Relaxed crystal structures

CsMo3S6 (P-62m), relaxed in r2SCAN+rVV10:
{"group": "P-62m", "cell": {"a": 5.571, "c": 8.889}, "sites": [["Cs", "1b", 0, 0, 0.5], ["Mo", "3f", 0.3275, 0, 0], ["S", "6i", 0.6598, 0, 0.1739]]}

CsCaRu4As4 (P4/mmm), relaxed in r2SCAN+rVV10:
{"group": "P4/mmm", "cell": {"a": 4.165, "c": 12.052}, "sites": [["Ca", "1a", 0, 0, 0], ["Cs", "1d", 0.5, 0.5, 0.5], ["Ru", "4i", 0, 0.5, 0.2067], ["As", "2h", 0.5, 0.5, 0.1102], ["As", "2g", 0, 0, 0.3092]]}

CsRuNb2Te6 (P21/m), relaxed in r2SCAN+rVV10:
{"group": "P2_1/m", "cell": {"a": 6.531, "b": 10.634, "c": 9.768, "beta": 88.55}, "sites": [["Cs", "2e", 0.6311, 0.25, 0.4937], ["Nb", "4f", 0.1864, 0.0778, 0.0075], ["Ru", "2e", 0.2022, 0.75, 0.0054], ["Te", "4f", 0.5652, 0.0861, 0.1533], ["Te", "2e", 0.56, 0.75, 0.1452], ["Te", "2e", 0.0589, 0.25, 0.2027], ["Te", "4f", 0.0712, 0.591, 0.207]]}

CsSrFe4As4 (P4/mmm), relaxed in r2SCAN+rVV10:
{"group": "P4/mmm", "cell": {"a": 3.941, "c": 13.902}, "sites": [["Sr", "1a", 0, 0, 0], ["Cs", "1d", 0.5, 0.5, 0.5], ["Fe", "4i", 0, 0.5, 0.2281], ["As", "2h", 0.5, 0.5, 0.1244], ["As", "2g", 0, 0, 0.3284]]}
